Relaxed structures from a DFT study of In on Si's site at the Frank partial of interstitial type in Si (Fd-3m)

They can include metastable forms and reference structures, such as a clean host or a free molecule. Learned potentials proposed many of the starting structures, and made any amorphous part.

The defect in the dipole's cell (InSi623, charge -1), relaxed in r2SCAN:
624
Lattice="20.0514 -20.3168 -0.0005 20.2121 20.3168 -0.0013 0 0 15.3992" pbc="T T T"
Si 25.355 -12.396 0.021
Si 18.655 -9.745 0.02
Si 14.121 -9.153 0.004
Si 20.902 -9.003 0.04
Si 14.135 -6.764 0.043
Si 25.578 6.778 0.032
Si 18.8 9.021 0.038
Si 25.587 9.173 -0.002
Si 21.049 9.77 0.016
Si 14.333 12.398 0.02
Si 25.37 -10.053 0.058
Si 27.654 -9.526 0.102
Si 27.649 -7.146 0.117
Si 20.925 -6.654 0.078
Si 29.912 -6.566 0.129
Si 23.202 -5.97 0.098
Si 16.37 -5.892 0.067
Si 23.246 -3.594 0.136
Si 16.382 -3.514 0.118
Si 11.797 -2.809 0.12
Si 18.661 -2.736 0.127
Si 21.045 2.749 0.124
Si 27.939 2.809 0.095
Si 23.328 3.525 0.109
Si 16.454 3.605 0.138
Si 23.34 5.907 0.061
Si 16.498 5.98 0.099
Si 9.777 6.56 0.131
Si 18.778 6.669 0.077
Si 12.041 7.142 0.119
Si 12.038 9.524 0.102
Si 14.322 10.056 0.059
Si 29.927 -4.174 0.174
Si 25.532 -2.888 0.16
Si 18.713 -0.364 0.19
Si 20.989 0.377 0.187
Si 14.167 2.896 0.167
Si 9.756 4.164 0.177
Si 25.534 -0.466 0.264
Si 14.173 0.475 0.279
Si 11.912 -0.293 0.426
Si 27.796 0.299 0.413
Si 8.294 -1.337 1.472
Si 31.389 1.352 1.477
Si 6.006 -1.135 1.599
Si 35.838 -1.942 1.747
Si 33.731 -1.105 1.656
Si 5.945 1.126 1.655
Si 33.676 1.161 1.656
Si 3.834 1.955 1.74
Si 37.82 1.983 1.746
Si 22.077 18.349 1.733
Si 19.75 -19.145 1.763
Si 17.566 -15.99 1.844
Si 6.382 -4.768 1.839
Si 8.5 -3.632 1.839
Si 31.2 3.653 1.829
Si 22.126 16.007 1.836
Si 19.929 19.159 1.751
Si 24.115 -16.063 1.871
Si 19.758 -15.2 1.861
Si 26.441 -13.254 1.945
Si 13.078 -13.185 1.875
Si 19.756 -12.868 1.9
Si 15.266 -12.221 1.892
Si 21.99 -12.143 1.922
Si 15.274 -9.865 1.928
Si 10.811 -9.569 1.889
Si 17.503 -9.012 1.948
Si 10.855 -7.191 1.887
Si 33.327 -4.745 1.907
Si 35.619 -4.243 1.871
Si 6.359 4.738 1.899
Si 33.305 4.812 1.857
Si 28.858 7.201 1.87
Si 22.199 9.029 1.943
Si 28.895 9.583 1.883
Si 24.428 9.884 1.92
Si 17.703 12.154 1.92
Si 24.431 12.243 1.884
Si 19.937 12.885 1.897
Si 26.614 13.222 1.864
Si 19.93 15.217 1.853
Si 28.74 -10.443 2.03
Si 22.011 -9.808 1.962
Si 24.286 -9.183 1.985
Si 30.999 -7.497 2.039
Si 24.307 -6.819 2.02
Si 17.519 -6.651 1.989
Si 26.586 -6.203 2.044
Si 12.976 -6.027 1.971
Si 19.781 -5.879 2.007
Si 12.965 -3.591 2.035
Si 19.814 -3.516 2.047
Si 15.226 -2.733 2.049
Si 24.488 2.745 2.037
Si 19.89 3.529 2.044
Si 26.757 3.597 2.011
Si 19.922 5.893 2.004
Si 26.737 6.037 1.96
Si 13.11 6.207 2.047
Si 22.186 6.666 1.982
Si 15.391 6.826 2.021
Si 8.694 7.495 2.042
Si 15.411 9.189 1.986
Si 17.686 9.819 1.961
Si 10.954 10.442 2.031
Si 13.252 13.249 1.951
Si 26.622 -3.796 2.077
Si 28.9 -3.155 2.131
Si 22.102 -2.787 2.064
Si 22.131 -0.411 2.118
Si 17.571 0.423 2.122
Si 17.6 2.799 2.065
Si 10.792 3.156 2.136
Si 13.071 3.801 2.082
Si 15.304 -0.338 2.176
Si 24.401 0.348 2.162
Si 28.814 -0.719 2.415
Si 10.873 0.719 2.426
Si 8.821 -0.068 3.335
Si 30.857 0.076 3.335
Si 5.029 -1.927 3.546
Si 32.533 -1.586 3.575
Si 2.873 -1.16 3.649
Si 7.146 1.596 3.576
Si 34.649 1.944 3.582
Si 20.762 -18.342 3.69
Si 36.837 -1.138 3.67
Si 2.845 1.154 3.67
Si 36.805 1.177 3.659
Si 18.922 18.357 3.685
Si 20.833 -15.999 3.78
Si 23.049 -15.263 3.8
Si 16.467 -15.225 3.772
Si 16.431 -12.902 3.811
Si 23.08 -12.949 3.843
Si 18.644 -12.096 3.829
Si 11.953 -10.218 3.821
Si 9.705 -6.536 3.801
Si 5.179 -4.217 3.756
Si 9.723 -4.147 3.787
Si 32.246 -3.873 3.821
Si 7.444 3.88 3.82
Si 29.974 4.167 3.777
Si 34.509 4.237 3.762
Si 29.994 6.559 3.797
Si 32.121 7.738 3.799
Si 25.586 9.174 3.848
Si 27.746 10.244 3.809
Si 21.05 12.111 3.825
Si 27.786 12.611 3.792
Si 23.264 12.917 3.807
Si 16.613 12.96 3.843
Si 23.223 15.24 3.766
Si 16.638 15.275 3.799
Si 18.855 16.013 3.776
Si 25.359 -12.393 3.871
Si 25.373 -10.05 3.908
Si 18.649 -9.756 3.869
Si 14.116 -9.157 3.855
Si 20.898 -9.008 3.889
Si 14.133 -6.766 3.893
Si 20.922 -6.658 3.928
Si 23.2 -5.971 3.948
Si 16.367 -5.894 3.917
Si 23.338 5.909 3.91
Si 16.499 5.979 3.948
Si 18.779 6.668 3.927
Si 25.575 6.78 3.882
Si 18.801 9.02 3.888
Si 21.05 9.769 3.866
Si 14.324 10.052 3.911
Si 14.336 12.394 3.875
Si 27.658 -9.521 3.951
Si 27.654 -7.139 3.966
Si 29.918 -6.558 3.979
Si 29.934 -4.162 4.022
Si 23.244 -3.594 3.986
Si 16.381 -3.515 3.967
Si 25.529 -2.887 4.011
Si 11.796 -2.809 3.97
Si 18.66 -2.736 3.976
Si 18.712 -0.364 4.038
Si 20.988 0.377 4.034
Si 21.045 2.75 3.972
Si 27.903 2.822 3.961
Si 14.167 2.896 4.016
Si 23.327 3.527 3.957
Si 16.455 3.604 3.988
Si 9.757 4.163 4.026
Si 9.777 6.559 3.981
Si 12.042 7.141 3.969
Si 12.039 9.522 3.952
Si 25.521 -0.464 4.119
Si 14.173 0.475 4.128
Si 11.912 -0.293 4.275
Si 27.781 0.301 4.264
Si 8.293 -1.338 5.323
Si 31.381 1.351 5.323
Si 6.005 -1.136 5.45
Si 33.724 -1.115 5.511
Si 5.95 1.126 5.51
Si 33.668 1.146 5.455
Si 19.743 -19.146 5.608
Si 35.836 -1.94 5.595
Si 3.84 1.955 5.597
Si 37.809 1.98 5.598
Si 22.082 18.349 5.586
Si 19.935 19.159 5.606
Si 24.119 -16.062 5.722
Si 17.56 -15.993 5.691
Si 19.755 -15.203 5.708
Si 13.079 -13.199 5.716
Si 19.754 -12.871 5.749
Si 15.264 -12.227 5.74
Si 10.805 -9.562 5.742
Si 10.852 -7.186 5.737
Si 6.383 -4.77 5.69
Si 35.621 -4.242 5.722
Si 8.5 -3.633 5.69
Si 31.191 3.65 5.683
Si 6.362 4.738 5.749
Si 33.307 4.791 5.693
Si 28.844 7.211 5.733
Si 28.888 9.591 5.738
Si 24.432 12.242 5.736
Si 19.939 12.883 5.747
Si 26.615 13.22 5.714
Si 19.932 15.215 5.705
Si 22.127 16.006 5.686
Si 26.443 -13.253 5.795
Si 21.988 -12.144 5.77
Si 15.272 -9.87 5.776
Si 22.01 -9.809 5.811
Si 24.285 -9.183 5.835
Si 17.5 -9.015 5.797
Si 17.517 -6.654 5.838
Si 12.975 -6.026 5.821
Si 33.326 -4.729 5.751
Si 26.725 6.042 5.816
Si 22.188 6.666 5.835
Si 22.2 9.029 5.794
Si 15.412 9.186 5.836
Si 17.687 9.819 5.811
Si 24.429 9.883 5.772
Si 17.704 12.155 5.77
Si 13.251 13.26 5.796
Si 28.741 -10.442 5.879
Si 31 -7.495 5.888
Si 24.306 -6.82 5.869
Si 26.586 -6.203 5.894
Si 19.779 -5.881 5.856
Si 26.622 -3.796 5.927
Si 12.965 -3.59 5.885
Si 19.811 -3.517 5.897
Si 22.099 -2.788 5.913
Si 15.226 -2.733 5.899
Si 24.475 2.746 5.893
Si 17.601 2.799 5.915
Si 19.892 3.528 5.895
Si 26.736 3.603 5.88
Si 13.071 3.8 5.932
Si 19.923 5.892 5.855
Si 13.11 6.207 5.896
Si 15.391 6.824 5.871
Si 8.695 7.496 5.891
Si 10.956 10.443 5.879
Si 28.899 -3.152 5.979
Si 22.122 -0.411 5.968
Si 15.303 -0.338 6.025
Si 24.387 0.349 6.015
Si 17.57 0.423 5.971
Si 10.792 3.156 5.986
Si 28.81 -0.713 6.263
Si 10.874 0.719 6.276
Si 8.823 -0.069 7.186
Si 30.85 0.085 7.187
Si 5.029 -1.927 7.398
Si 32.525 -1.581 7.433
Si 7.151 1.595 7.429
Si 34.641 1.948 7.372
Si 20.747 -18.343 7.541
Si 2.873 -1.16 7.503
Si 36.831 -1.138 7.522
Si 2.834 1.154 7.521
Si 36.795 1.177 7.513
Si 18.917 18.358 7.535
Si 20.832 -16.001 7.627
Si 23.048 -15.264 7.648
Si 16.464 -15.226 7.621
Si 5.179 -4.217 7.606
Si 9.724 -4.146 7.639
Si 29.971 4.166 7.632
Si 34.506 4.236 7.609
Si 29.993 6.558 7.648
Si 32.121 7.734 7.64
Si 27.785 12.613 7.645
Si 23.222 15.24 7.617
Si 18.854 16.014 7.626
Si 23.078 -12.95 7.692
Si 16.43 -12.904 7.66
Si 25.357 -12.394 7.72
Si 18.643 -12.097 7.677
Si 11.953 -10.221 7.664
Si 18.648 -9.757 7.718
Si 14.115 -9.157 7.703
Si 20.896 -9.01 7.739
Si 14.132 -6.767 7.742
Si 9.705 -6.535 7.653
Si 32.242 -3.87 7.672
Si 7.444 3.88 7.671
Si 25.575 6.78 7.743
Si 18.801 9.02 7.739
Si 25.585 9.174 7.702
Si 21.05 9.769 7.717
Si 27.745 10.247 7.666
Si 21.05 12.111 7.677
Si 14.335 12.397 7.72
Si 23.264 12.918 7.657
Si 16.613 12.961 7.693
Si 16.638 15.276 7.651
Si 25.372 -10.051 7.757
Si 27.657 -9.523 7.8
Si 27.652 -7.142 7.815
Si 20.92 -6.659 7.777
Si 29.916 -6.56 7.826
Si 23.198 -5.973 7.797
Si 16.367 -5.895 7.766
Si 23.24 -3.597 7.835
Si 16.381 -3.515 7.817
Si 11.797 -2.809 7.82
Si 18.659 -2.737 7.826
Si 21.044 2.749 7.826
Si 27.898 2.821 7.819
Si 23.326 3.527 7.817
Si 16.455 3.604 7.838
Si 23.338 5.908 7.765
Si 16.499 5.979 7.799
Si 9.778 6.56 7.831
Si 18.779 6.669 7.777
Si 12.042 7.142 7.818
Si 12.039 9.523 7.801
Si 14.323 10.054 7.757
Si 29.931 -4.165 7.869
Si 25.525 -2.892 7.86
Si 18.709 -0.365 7.888
Si 20.984 0.377 7.886
Si 14.167 2.896 7.866
Si 9.757 4.164 7.877
Si 25.509 -0.469 7.965
Si 14.174 0.475 7.979
Si 11.912 -0.293 8.125
Si 27.763 0.296 8.108
Si 8.295 -1.338 9.174
Si 31.363 1.355 9.179
Si 6.007 -1.136 9.3
Si 33.655 1.166 9.254
Si 35.825 -1.938 9.446
Si 33.717 -1.098 9.366
Si 5.947 1.126 9.358
Si 3.836 1.955 9.445
Si 22.075 18.35 9.437
Si 19.724 -19.145 9.46
Si 17.56 -15.996 9.538
Si 6.383 -4.768 9.541
Si 8.5 -3.633 9.541
Si 37.783 1.975 9.466
Si 31.192 3.657 9.537
Si 33.303 4.805 9.538
Si 22.125 16.008 9.536
Si 19.927 19.16 9.457
Si 24.115 -16.063 9.572
Si 19.754 -15.204 9.554
Si 26.441 -13.254 9.644
Si 13.077 -13.19 9.56
Si 19.753 -12.872 9.598
Si 15.264 -12.222 9.587
Si 21.987 -12.146 9.619
Si 15.273 -9.866 9.624
Si 10.81 -9.568 9.592
Si 17.501 -9.013 9.646
Si 10.855 -7.19 9.587
Si 33.324 -4.737 9.597
Si 35.616 -4.24 9.572
Si 6.36 4.738 9.599
Si 28.853 7.208 9.59
Si 22.199 9.029 9.645
Si 28.892 9.588 9.59
Si 24.428 9.885 9.624
Si 17.703 12.157 9.621
Si 24.431 12.243 9.587
Si 19.937 12.886 9.598
Si 26.614 13.223 9.566
Si 13.25 13.255 9.643
Si 19.929 15.218 9.557
Si 28.74 -10.443 9.729
Si 22.008 -9.811 9.66
Si 24.283 -9.187 9.684
Si 30.998 -7.496 9.737
Si 24.302 -6.826 9.719
Si 17.518 -6.652 9.687
Si 26.581 -6.212 9.743
Si 12.976 -6.026 9.671
Si 19.779 -5.881 9.706
Si 12.966 -3.591 9.735
Si 19.812 -3.517 9.747
Si 15.226 -2.733 9.749
Si 24.485 2.741 9.748
Si 19.889 3.529 9.747
Si 19.922 5.893 9.706
Si 26.736 6.035 9.672
Si 13.11 6.208 9.746
Si 22.186 6.666 9.686
Si 15.391 6.827 9.72
Si 8.694 7.495 9.74
Si 15.411 9.19 9.685
Si 17.686 9.82 9.661
Si 10.954 10.442 9.729
Si 26.613 -3.808 9.775
Si 28.886 -3.165 9.824
Si 22.099 -2.79 9.764
Si 22.122 -0.412 9.818
Si 17.571 0.423 9.822
Si 17.6 2.799 9.766
Si 10.792 3.157 9.836
Si 26.754 3.593 9.753
Si 13.072 3.801 9.782
Si 15.304 -0.338 9.876
Si 24.386 0.344 9.866
Si 28.782 -0.737 10.088
Si 10.875 0.72 10.126
Si 8.823 -0.068 11.035
Si 30.817 0.042 11.017
Si 34.604 2.009 11.149
Si 5.028 -1.926 11.247
Si 32.505 -1.599 11.271
Si 7.149 1.596 11.277
Si 20.744 -18.343 11.386
Si 2.872 -1.158 11.351
Si 36.812 -1.133 11.375
Si 2.832 1.155 11.368
Si 36.73 1.181 11.37
Si 34.533 4.276 11.437
Si 18.903 18.365 11.385
Si 20.825 -16.001 11.478
Si 23.042 -15.265 11.499
Si 16.482 -15.198 11.46
Si 23.076 -12.951 11.542
Si 16.44 -12.882 11.509
Si 18.65 -12.086 11.526
Si 11.964 -10.217 11.517
Si 9.707 -6.537 11.503
Si 5.178 -4.216 11.456
Si 9.725 -4.148 11.488
Si 32.233 -3.88 11.511
Si 7.444 3.881 11.52
Si 29.998 4.18 11.496
Si 30.022 6.568 11.501
Si 32.138 7.743 11.496
Si 27.746 10.247 11.515
Si 21.049 12.112 11.526
Si 27.787 12.612 11.495
Si 23.262 12.92 11.507
Si 16.61 12.965 11.542
Si 23.221 15.242 11.467
Si 16.632 15.28 11.503
Si 18.848 16.02 11.476
Si 25.355 -12.396 11.57
Si 25.37 -10.053 11.607
Si 18.653 -9.749 11.568
Si 14.121 -9.151 11.554
Si 20.899 -9.007 11.588
Si 14.136 -6.763 11.592
Si 20.921 -6.658 11.627
Si 23.197 -5.977 11.647
Si 16.37 -5.892 11.616
Si 23.34 5.907 11.614
Si 16.498 5.98 11.648
Si 18.778 6.669 11.627
Si 25.577 6.779 11.59
Si 18.8 9.021 11.588
Si 25.587 9.174 11.551
Si 21.049 9.77 11.567
Si 14.322 10.056 11.608
Si 14.333 12.399 11.571
Si 27.654 -9.525 11.65
Si 27.649 -7.145 11.665
Si 29.913 -6.565 11.677
Si 29.923 -4.172 11.716
Si 23.238 -3.603 11.686
Si 16.383 -3.513 11.667
Si 25.52 -2.903 11.71
Si 11.797 -2.809 11.67
Si 18.661 -2.736 11.676
Si 18.712 -0.364 11.739
Si 20.988 0.377 11.738
Si 21.044 2.749 11.675
Si 27.943 2.789 11.686
Si 14.167 2.896 11.716
Si 23.326 3.525 11.663
Si 16.454 3.605 11.688
Si 9.757 4.164 11.726
Si 9.777 6.56 11.681
Si 12.041 7.143 11.668
Si 12.038 9.524 11.651
Si 25.509 -0.487 11.81
Si 14.174 0.475 11.829
Si 11.913 -0.293 11.975
Si 27.76 0.282 11.956
Si 8.295 -1.338 13.023
Si 30.707 1.348 13.005
Si 6.007 -1.136 13.149
Si 33.671 -1.136 13.205
Si 5.947 1.126 13.206
In 33.354 1.346 13.206
Si 19.713 -19.14 13.302
Si 35.793 -1.924 13.293
Si 3.837 1.955 13.291
Si 37.772 1.989 13.29
Si 22.073 18.353 13.284
Si 19.924 19.164 13.303
Si 24.114 -16.062 13.42
Si 17.548 -15.984 13.39
Si 19.747 -15.202 13.407
Si 13.103 -13.179 13.414
Si 19.752 -12.87 13.448
Si 15.278 -12.206 13.439
Si 10.811 -9.567 13.441
Si 10.856 -7.19 13.437
Si 6.383 -4.768 13.39
Si 33.319 -4.73 13.449
Si 35.613 -4.232 13.424
Si 8.501 -3.633 13.39
Si 31.265 3.607 13.359
Si 6.359 4.738 13.448
Si 33.359 4.818 13.394
Si 28.858 7.21 13.431
Si 28.894 9.588 13.438
Si 24.432 12.243 13.435
Si 19.936 12.887 13.447
Si 26.614 13.222 13.414
Si 19.927 15.22 13.404
Si 22.123 16.01 13.385
Si 26.441 -13.254 13.494
Si 21.986 -12.146 13.47
Si 15.283 -9.855 13.476
Si 22.008 -9.811 13.51
Si 24.282 -9.188 13.534
Si 17.509 -9.005 13.497
Si 17.522 -6.646 13.538
Si 12.977 -6.026 13.52
Si 26.741 6.031 13.513
Si 22.186 6.666 13.534
Si 22.199 9.029 13.494
Si 15.41 9.19 13.535
Si 17.685 9.821 13.51
Si 24.428 9.885 13.472
Si 17.701 12.157 13.469
Si 13.25 13.261 13.495
Si 28.739 -10.443 13.579
Si 30.998 -7.495 13.588
Si 24.302 -6.826 13.569
Si 26.581 -6.212 13.594
Si 19.783 -5.877 13.556
Si 26.614 -3.809 13.625
Si 12.966 -3.591 13.585
Si 19.814 -3.514 13.597
Si 22.101 -2.788 13.614
Si 15.227 -2.733 13.599
Si 24.487 2.74 13.591
Si 17.6 2.799 13.615
Si 19.889 3.529 13.595
Si 26.752 3.59 13.575
Si 13.071 3.801 13.632
Si 19.922 5.893 13.554
Si 13.109 6.208 13.596
Si 15.39 6.827 13.57
Si 8.693 7.495 13.591
Si 10.954 10.443 13.579
Si 28.892 -3.181 13.677
Si 22.129 -0.413 13.669
Si 15.304 -0.338 13.726
Si 24.397 0.343 13.713
Si 17.571 0.423 13.672
Si 10.792 3.157 13.686
Si 28.814 -0.745 13.962
Si 10.874 0.719 13.975
Si 8.822 -0.068 14.884
Si 30.862 0.041 14.903
Si 5.027 -1.926 15.095
Si 32.533 -1.622 15.136
Si 7.149 1.596 15.126
Si 20.742 -18.343 15.229
Si 2.871 -1.158 15.198
Si 36.816 -1.13 15.213
Si 2.83 1.155 15.213
Si 36.795 1.186 15.221
Si 34.672 2.015 15.222
Si 18.904 18.363 15.229
Si 20.826 -16 15.327
Si 23.043 -15.265 15.348
Si 16.483 -15.195 15.33
Si 5.177 -4.215 15.305
Si 9.725 -4.147 15.338
Si 30.014 4.157 15.298
Si 34.53 4.294 15.34
Si 30.023 6.551 15.335
Si 32.137 7.737 15.339
Si 27.786 12.612 15.343
Si 23.221 15.242 15.314
Si 16.635 15.275 15.346
Si 18.85 16.018 15.325
Si 23.076 -12.951 15.392
Si 16.443 -12.879 15.362
Si 18.653 -12.083 15.379
Si 11.963 -10.22 15.365
Si 9.707 -6.537 15.351
Si 32.239 -3.899 15.387
Si 7.443 3.88 15.37
Si 27.746 10.247 15.362
Si 21.049 12.112 15.374
Si 23.262 12.919 15.356
Si 16.611 12.961 15.393
